Relaxed surfaces of Ti8C2N3 (R-3m)

Miller indices refer to the conventional cell with roughly a = 6.0 Å, c = 14.6 Å. A slab's termination, or an adsorbate's site, needn't be the most stable one. Unless it was free, the lattice is the bulk crystal's, which may come from another functional.

A (21-31) slab (12 C, 18 N and 48 Ti atoms), relaxed in r2SCAN with the first 30 atoms held:
78
Lattice="6.0069 0 0 2.9502 13.1119 0 0 0 26.4499" pbc="T T F"
Ti 2.941 0.649 11.25
Ti 6.074 0.688 11.259
Ti 4.43 7.181 11.282
Ti 7.512 7.286 11.307
C 5.989 2.756 11.747
N 7.464 9.312 11.747
Ti 5.904 4.824 12.235
Ti 3.03 4.863 12.244
Ti 7.416 11.338 12.187
Ti 4.491 11.443 12.212
N 1.493 0.34 12.724
N 2.968 6.896 12.724
C 5.971 6.896 12.724
Ti 1.445 2.349 13.236
Ti 2.906 8.929 13.204
Ti 6.039 8.968 13.213
Ti 4.527 2.454 13.261
N 4.479 4.48 13.702
C 5.954 11.036 13.702
Ti 4.43 6.506 14.142
Ti 0.045 0.031 14.199
Ti 1.506 6.611 14.167
Ti 5.868 13.104 14.19
C 2.986 2.064 14.679
N 5.989 2.064 14.679
N 7.464 8.62 14.679
Ti 3.053 4.136 15.168
Ti 5.927 4.097 15.159
Ti 7.416 10.629 15.191
Ti 4.491 10.734 15.216
Ti 4.425 3.787 7.555
Ti 5.852 10.349 7.635
N 4.417 5.709 7.906
C 5.911 12.319 7.873
Ti 4.48 7.62 8.257
Ti 3.026 1.277 8.359
Ti 5.949 1.47 8.454
Ti 7.289 7.993 8.554
C 2.968 3.397 8.77
N 5.921 3.413 8.788
N 7.394 9.988 8.791
Ti 5.871 5.397 9.3
Ti 7.391 11.965 9.316
Ti 3.006 5.461 9.357
Ti 4.511 12.132 9.387
C 2.985 7.592 9.697
N 1.496 1.027 9.754
Ti 1.426 3.037 10.166
Ti 2.847 9.658 10.203
Ti 4.485 3.114 10.343
Ti 5.94 9.679 10.332
C 2.938 11.705 10.745
N 4.456 5.16 10.792
N 5.951 11.742 10.789
C 2.998 6.232 15.624
N 4.437 12.771 15.624
Ti 1.479 1.757 16.08
Ti 2.959 8.302 16.093
Ti 4.528 1.797 16.162
Ti 6.062 8.313 16.241
C 1.468 3.852 16.637
C 2.965 10.379 16.634
N 4.492 3.807 16.688
N 5.952 10.331 16.719
Ti 4.436 5.883 17.049
Ti 1.547 5.935 17.074
Ti 5.884 12.4 17.05
Ti 3.013 12.471 17.079
N 7.514 7.955 17.63
C 5.961 1.39 17.701
Ti 6.044 3.399 17.982
Ti 7.53 9.918 17.977
Ti 2.932 3.711 18.066
Ti 4.398 10.254 18.096
N 2.982 5.626 18.487
N 4.47 12.186 18.497
Ti 1.513 0.987 18.845
Ti 3.007 7.556 18.796

A (0001) slab (12 C, 18 N and 48 Ti atoms), relaxed in r2SCAN:
78
Lattice="6.0246 0 0 0 10.4348 0 0 0 29.392" pbc="T T F"
C 0 0.004 7.484
Ti 1.427 0.828 8.599
Ti 4.598 0.828 8.599
Ti 0 8.79 8.591
Ti 0 3.463 8.671
Ti 3.012 3.47 8.671
Ti 1.512 6.078 8.679
Ti 4.512 6.078 8.679
Ti 3.012 8.685 8.661
N 0 1.72 9.799
C 3.012 1.75 9.776
N 1.511 4.338 9.769
N 4.514 4.338 9.769
C 0 6.94 9.78
N 3.012 6.956 9.772
N 1.502 9.57 9.783
N 4.523 9.57 9.783
Ti 3.012 5.213 10.927
Ti 3.012 10.397 10.948
Ti 1.471 2.62 10.969
Ti 4.553 2.62 10.969
Ti 0 5.166 10.975
Ti 1.538 7.848 10.963
Ti 4.487 7.848 10.963
Ti 0 10.428 11.005
C 3.012 8.7 12.244
C 0 3.469 12.254
Ti 0 1.785 13.542
Ti 1.47 4.326 13.53
Ti 4.554 4.326 13.53
Ti 0 6.954 13.548
Ti 3.012 6.995 13.523
Ti 1.544 9.546 13.531
Ti 4.48 9.546 13.531
Ti 3.012 1.74 13.556
C 0 0 14.696
N 3.012 0 14.696
N 1.507 2.611 14.701
N 4.517 2.611 14.701
N 0 5.217 14.696
C 3.012 5.217 14.696
N 1.507 7.823 14.691
N 4.517 7.823 14.691
Ti 0 3.481 15.844
Ti 3.012 8.694 15.836
Ti 1.544 0.889 15.861
Ti 4.48 0.889 15.861
Ti 3.012 3.44 15.869
Ti 1.47 6.109 15.862
Ti 4.554 6.109 15.862
Ti 0 8.65 15.851
C 3.012 1.735 17.148
C 0 6.965 17.138
Ti 0 0.007 18.387
Ti 3.012 0.038 18.444
Ti 1.538 2.587 18.429
Ti 4.487 2.587 18.429
Ti 0 5.269 18.417
Ti 1.471 7.815 18.424
Ti 4.553 7.815 18.424
Ti 3.012 5.222 18.465
N 1.502 0.865 19.609
N 4.523 0.865 19.609
C 0 3.495 19.612
N 3.012 3.479 19.62
N 1.511 6.097 19.623
N 4.514 6.097 19.623
N 0 8.714 19.593
C 3.012 8.685 19.616
Ti 3.012 1.75 20.731
Ti 1.512 4.357 20.713
Ti 4.512 4.357 20.713
Ti 0 6.972 20.721
Ti 3.012 6.965 20.721
Ti 0 1.644 20.801
Ti 1.427 9.607 20.793
Ti 4.598 9.607 20.793
C 0 10.431 21.908

A (21-37) slab (16 C, 24 N and 64 Ti atoms), relaxed in r2SCAN with the first 40 atoms held:
104
Lattice="10.4246 0 0 1.7613 10.2748 0 0 0 26.315" pbc="T T F"
Ti 10.419 3.539 11.033
Ti 6.053 8.674 11.008
N 6.103 1.593 11.347
C 1.771 6.73 11.347
Ti 7.914 4.787 11.686
Ti 3.548 9.922 11.662
Ti 8.728 10.025 11.744
Ti 2.614 4.826 11.779
C 3.502 2.911 12.066
N 8.714 2.911 12.066
N 4.383 8.049 12.066
Ti 4.39 0.997 12.352
Ti 9.514 1.036 12.445
Ti 10.462 6.073 12.387
Ti 5.217 6.176 12.47
N 0.901 4.23 12.784
C 6.994 9.367 12.784
Ti 7.009 2.284 13.099
Ti 2.712 7.424 13.124
Ti 1.765 2.387 13.181
Ti 7.837 7.463 13.216
N 7.844 0.411 13.503
N 3.512 5.549 13.503
C 8.725 5.549 13.503
Ti 9.613 3.634 13.789
Ti 5.26 8.71 13.825
Ti 4.312 3.673 13.882
Ti 10.44 8.813 13.907
C 10.455 1.73 14.221
N 6.124 6.867 14.221
Ti 1.807 4.921 14.536
Ti 6.988 5.024 14.618
Ti 7.935 10.061 14.561
Ti 2.635 10.1 14.653
N 2.642 3.049 14.94
C 3.523 8.186 14.94
N 8.735 8.186 14.94
Ti 4.411 6.271 15.227
Ti 8.721 1.073 15.262
Ti 9.535 6.311 15.319
Ti 8.748 1.885 7.644
Ti 4.339 6.933 7.608
N 9.344 0.041 7.809
N 5.108 5.181 7.838
Ti 7.006 8.228 8.14
Ti 0.927 3.199 8.177
Ti 6.015 3.48 8.231
Ti 1.615 8.639 8.233
C 1.691 1.443 8.497
N 7.82 6.547 8.533
Ti 8.603 4.77 8.847
Ti 4.3 9.855 8.911
Ti 3.562 4.601 8.983
Ti 9.579 9.776 8.962
C 5.265 7.911 9.131
N 4.443 2.75 9.191
N 10.483 7.901 9.163
Ti 10.389 0.798 9.486
Ti 5.212 0.928 9.604
Ti 6.107 5.991 9.551
Ti 11.326 6.015 9.638
C 1.724 4.067 9.827
C 6.977 4.105 9.92
N 2.647 9.246 9.91
Ti 8.821 7.296 10.131
Ti 2.718 2.208 10.203
Ti 7.823 2.173 10.342
Ti 3.527 7.406 10.295
N 3.493 0.27 10.583
N 9.586 5.4 10.58
C 8.698 0.247 10.673
Ti 5.278 3.442 11.009
Ti 11.364 8.645 10.962
Ti 3.419 1.158 15.278
C 5.27 4.354 15.697
N 11.334 9.5 15.693
Ti 0.957 2.425 15.995
Ti 7.05 7.515 16
Ti 6.033 2.432 16.091
Ti 1.763 7.65 16.077
N 1.751 0.547 16.389
C 6.99 0.576 16.436
N 7.881 5.654 16.386
Ti 3.492 3.673 16.699
Ti 9.605 8.895 16.653
Ti 8.755 3.782 16.834
Ti 4.339 8.942 16.763
N 4.316 1.846 17.044
C 10.462 7.002 17.149
Ti 6.907 10.245 17.281
Ti 6.243 4.975 17.401
Ti 0.923 5.083 17.356
Ti 1.877 10.116 17.426
N 7.018 3.188 17.721
N 2.673 8.363 17.754
C 1.824 3.235 17.918
Ti 2.724 1.24 18.022
Ti 7.818 1.474 18.059
Ti 8.869 6.282 18.066
Ti 3.528 6.691 18.096
N 9.749 4.58 18.48
C 5.395 9.707 18.515
Ti 10.471 2.799 18.7
Ti 6.049 7.862 18.667

A (02-21) slab (16 C, 24 N and 64 Ti atoms), relaxed in r2SCAN:
104
Lattice="10.3939 0 0 3.492 11.532 0 0 0 24.9741" pbc="T T F"
C 10.216 0.051 7.608
Ti 9.443 1.768 8.094
Ti 12.109 10.588 8.094
Ti 4.351 1.841 8.192
Ti 5.202 4.722 8.22
Ti 10.362 4.735 8.219
Ti 6.093 7.588 8.193
Ti 11.23 7.611 8.216
Ti 6.984 10.473 8.201
C 8.672 3.694 8.511
C 10.398 9.414 8.509
N 2.716 0.769 8.608
N 7.778 0.795 8.628
N 3.533 3.652 8.6
N 4.408 6.536 8.602
N 9.577 6.538 8.595
N 5.326 9.384 8.611
Ti 4.523 11.218 9.14
Ti 1.92 2.571 9.261
Ti 7.022 2.551 9.29
Ti 2.772 5.458 9.265
Ti 7.931 5.524 9.279
Ti 3.666 8.328 9.264
Ti 8.772 8.292 9.281
Ti 9.669 11.286 9.292
C 5.227 1.566 9.963
C 6.975 7.328 9.964
Ti 3.452 0.547 10.598
Ti 8.624 0.535 10.607
Ti 4.318 3.392 10.619
Ti 9.504 3.416 10.581
Ti 5.211 6.313 10.624
Ti 10.411 6.289 10.558
Ti 6.068 9.16 10.604
Ti 11.252 9.183 10.579
N 2.61 2.356 11.228
N 7.82 2.357 11.198
C 3.464 5.246 11.213
N 8.693 5.226 11.203
N 4.363 8.123 11.232
N 9.57 8.127 11.204
C 5.201 11.015 11.187
N 10.436 10.998 11.198
Ti 6.153 1.284 11.817
Ti 7.033 4.158 11.82
Ti 7.926 7.041 11.799
Ti 8.783 9.936 11.824
Ti 0.942 1.331 11.864
Ti 1.786 4.129 11.87
Ti 2.691 7.106 11.869
Ti 3.539 9.901 11.863
C 10.394 3.148 12.488
C 12.14 8.912 12.486
Ti 8.601 2.16 13.111
Ti 9.449 4.954 13.105
Ti 10.354 7.931 13.104
Ti 11.198 10.729 13.11
Ti 3.357 2.124 13.15
Ti 4.214 5.02 13.175
Ti 5.106 7.903 13.154
Ti 5.987 10.777 13.157
N 7.777 3.938 13.742
N 9.53 9.705 13.746
C 6.939 1.046 13.787
N 1.704 1.063 13.776
N 2.57 3.934 13.77
N 3.447 6.835 13.771
C 8.676 6.815 13.761
N 4.32 9.704 13.776
Ti 0.888 2.878 14.395
Ti 6.072 2.9 14.37
Ti 6.929 5.748 14.351
Ti 12.123 5.771 14.416
Ti 2.636 8.645 14.393
Ti 7.822 8.669 14.355
Ti 3.516 11.526 14.367
Ti 8.688 11.514 14.376
C 5.165 4.733 15.01
C 6.913 10.494 15.011
Ti 2.471 0.774 15.682
Ti 8.474 3.733 15.71
Ti 3.368 3.769 15.693
Ti 4.209 6.536 15.695
Ti 9.368 6.603 15.709
Ti 5.118 9.509 15.684
Ti 10.22 9.49 15.713
Ti 7.617 0.842 15.834
N 4.362 11.266 16.346
N 6.814 2.676 16.363
N 2.563 5.522 16.38
N 7.732 5.525 16.372
N 8.607 8.409 16.374
N 9.424 11.291 16.367
C 1.742 2.646 16.465
C 3.467 8.367 16.463
Ti 5.156 1.588 16.773
Ti 11.304 4.449 16.758
Ti 6.047 4.473 16.781
Ti 6.938 7.339 16.754
Ti 12.172 7.326 16.755
Ti 7.789 10.22 16.782
Ti 10.425 1.473 16.881
Ti 13.091 10.293 16.88
C 8.826 0.478 17.367

A (02-21) slab (8 C, 12 N and 32 Ti atoms), relaxed in r2SCAN with the first 21 atoms held:
52
Lattice="6.0246 0 0 -3.0123 9.9479 0 0 0 24.3641" pbc="T T F"
N 1.506 2.259 10.593
N 4.518 2.259 10.593
C 0 7.233 10.593
N 3.012 7.233 10.593
Ti 0 0.971 11.204
Ti 3.012 0.966 11.246
Ti -1.543 5.934 11.267
Ti 1.543 5.934 11.267
C 3.012 4.518 11.877
Ti 1.543 3.102 12.487
Ti 4.481 3.102 12.487
Ti 3.012 8.07 12.508
Ti 0 8.064 12.55
C 0 1.803 13.161
N 3.012 1.803 13.161
N -1.506 6.777 13.161
N 1.506 6.777 13.161
Ti 1.543 0.504 13.835
Ti 4.481 0.504 13.835
Ti 0 5.484 13.815
Ti 3.012 5.489 13.772
Ti 1.501 4.041 7.638
Ti 4.523 4.041 7.638
Ti 0 9.03 7.587
Ti 3.012 9.035 7.56
C 3.012 2.722 7.916
N 0 2.746 7.989
N -1.505 7.739 7.968
N 1.505 7.739 7.968
Ti 0 6.494 8.643
Ti 3.012 6.508 8.635
Ti 1.447 1.465 8.664
Ti 4.577 1.465 8.664
C 0 0.023 9.333
Ti 0 3.597 9.96
Ti 3.012 3.559 9.988
Ti -1.529 8.569 9.977
Ti 1.529 8.569 9.977
C 0 9.043 14.424
Ti 3.012 2.567 15.121
Ti -1.467 7.628 15.067
Ti 1.467 7.628 15.067
Ti 0 2.594 15.221
N 1.529 1.295 15.793
N 4.496 1.295 15.793
N 0 6.412 15.758
C 3.012 6.415 15.85
Ti 0 0.048 16.234
Ti 3.012 0.017 16.212
Ti -1.422 5.118 16.318
Ti 1.422 5.118 16.318
C 0 3.861 16.758

A (0001) slab (6 C, 9 N and 24 Ti atoms), relaxed in r2SCAN with the first 13 atoms held:
39
Lattice="6.0246 0 0 -3.0123 5.2174 0 0 0 28.1043" pbc="T T F"
Ti 1.469 0.848 12.247
Ti 4.555 0.848 12.247
Ti 0 3.478 12.25
Ti 3.012 3.521 12.247
N 0 1.739 13.408
C 3.012 1.739 13.408
N -1.506 4.348 13.408
N 1.506 4.348 13.408
Ti 0 0 14.567
Ti -1.469 2.63 14.569
Ti 1.469 2.63 14.569
Ti 0 5.175 14.569
C 0 3.478 15.857
Ti 0 0 7.402
Ti 3.012 0.012 7.39
Ti 1.516 2.603 7.39
Ti 4.508 2.603 7.39
N 1.507 0.87 8.49
N 4.517 0.87 8.49
C 0 3.478 8.501
N 3.012 3.477 8.49
Ti 3.012 1.739 9.645
Ti 0 1.698 9.685
Ti -1.542 4.369 9.685
Ti 1.542 4.369 9.685
C 0 0 10.971
Ti 3.012 1.739 17.104
Ti 0 1.773 17.145
Ti -1.477 4.331 17.145
Ti 1.477 4.331 17.145
C 0 0 18.329
N 3.012 0.011 18.314
N 1.516 2.603 18.314
N 4.509 2.603 18.314
Ti 0 3.478 19.428
Ti 1.582 0.913 19.504
Ti 4.443 0.913 19.504
Ti 3.012 3.391 19.504
C 3.012 1.739 20.618

A (01-15) slab (8 C, 12 N and 32 Ti atoms), relaxed in r2SCAN with the first 21 atoms held:
52
Lattice="6.0246 0 0 3.0123 9.9799 0 0 0 25.5469" pbc="T T F"
Ti 3.012 3.51 11.122
Ti 6.025 3.546 11.099
Ti 4.555 8.581 11.222
Ti 7.494 8.581 11.222
C 3.012 9.927 11.796
N 6.025 9.927 11.796
Ti 1.543 1.293 12.371
Ti 4.481 1.293 12.371
Ti 3.012 6.327 12.493
Ti 6.025 6.363 12.471
C 3.012 2.664 13.076
N 4.518 7.654 13.076
N 7.531 7.654 13.076
Ti 3.012 8.944 13.682
Ti 6.025 8.98 13.659
Ti 1.543 4.035 13.782
Ti 4.481 4.035 13.782
N 3.012 5.381 14.357
C 6.025 5.381 14.357
Ti 4.481 6.727 14.931
Ti 7.568 6.727 14.931
Ti 6.025 5.547 7.546
Ti 3.012 5.567 7.486
N 4.512 6.891 7.925
N 7.537 6.891 7.925
Ti 1.496 3.211 8.677
Ti 4.528 3.211 8.677
Ti 3.012 8.058 8.657
Ti 6.025 8.07 8.673
C 3.012 4.491 9.222
N 6.025 4.486 9.249
Ti 4.538 5.86 9.868
Ti 7.511 5.86 9.868
Ti 3.012 0.886 9.965
Ti 6.025 0.865 9.966
N 1.499 2.195 10.46
N 4.525 2.195 10.46
C 6.025 7.219 10.537
Ti 6.025 1.756 14.942
Ti 3.012 1.798 15.007
N 1.505 3.106 15.629
N 4.52 3.106 15.629
C 3.012 8.051 15.748
Ti 3.012 4.409 16.183
Ti 4.454 9.537 16.191
Ti 7.595 9.537 16.191
Ti 6.025 4.365 16.302
N 6.025 0.809 16.887
C 3.012 0.763 16.975
Ti 1.412 2.141 17.413
Ti 4.612 2.141 17.413
C 6.025 3.404 18.05

A (01-18) slab (12 C, 18 N and 48 Ti atoms), relaxed in r2SCAN with the first 39 atoms held:
78
Lattice="6.0246 0 0 0 14.7499 0 0 0 25.8932" pbc="T T F"
Ti 0 1.198 10.753
Ti 3.012 1.158 10.769
C 0 4.907 10.815
C 0 12.282 10.815
N 3.012 12.282 10.815
Ti 0 8.616 10.876
Ti 3.012 8.656 10.86
Ti 1.543 13.508 11.614
Ti 4.481 13.508 11.614
Ti 1.469 6.135 11.748
Ti 4.555 6.135 11.748
N 1.506 9.821 11.681
N 4.518 9.821 11.681
N 0 7.361 12.547
C 3.012 7.361 12.547
Ti 0 10.987 12.501
Ti 3.012 11.026 12.485
C 3.012 14.735 12.547
Ti 0 3.734 12.593
Ti 3.012 3.695 12.609
Ti 1.469 8.586 13.346
Ti 4.555 8.586 13.346
N 1.506 4.9 13.413
N 4.518 4.9 13.413
Ti 1.543 1.213 13.48
Ti 4.481 1.213 13.48
Ti 0 6.105 14.217
Ti 3.012 6.065 14.234
C 0 2.439 14.279
N 3.012 2.439 14.279
C 0 9.814 14.279
Ti 0 13.523 14.341
Ti 3.012 13.563 14.325
Ti 1.543 3.665 15.079
Ti 4.481 3.665 15.079
N 1.506 14.728 15.145
N 4.518 14.728 15.145
Ti 1.469 11.042 15.212
Ti 4.555 11.042 15.212
C 0 0.03 7.472
Ti 0 3.731 7.609
Ti 3.012 3.77 7.553
Ti 1.435 1.186 8.231
Ti 4.59 1.186 8.231
N 1.51 4.995 8.205
N 4.514 4.995 8.205
N 0 2.406 9.104
C 3.012 2.445 9.057
Ti 0 6.019 9.141
Ti 3.012 6.022 9.126
Ti 0 13.593 9.075
C 3.012 9.841 9.226
Ti 3.012 13.538 9.168
N 1.498 14.732 9.93
N 4.527 14.732 9.93
Ti 1.49 3.652 9.955
Ti 4.535 3.652 9.955
Ti 1.575 11.005 9.982
Ti 4.449 11.005 9.982
Ti 0 1.167 15.901
Ti 3.012 1.166 15.918
Ti 0 8.627 16.019
N 0 12.28 16.04
C 3.012 12.276 16.044
C 3.012 4.803 16.111
Ti 3.012 8.591 16.061
Ti 1.584 6.191 16.799
Ti 4.44 6.191 16.799
Ti 1.496 13.474 16.779
Ti 4.529 13.474 16.779
N 1.506 9.804 16.888
N 4.518 9.804 16.888
Ti 0 10.979 17.642
Ti 3.012 10.967 17.653
C 0 7.269 17.769
N 3.012 7.292 17.784
Ti 1.506 8.486 18.414
Ti 4.518 8.486 18.414
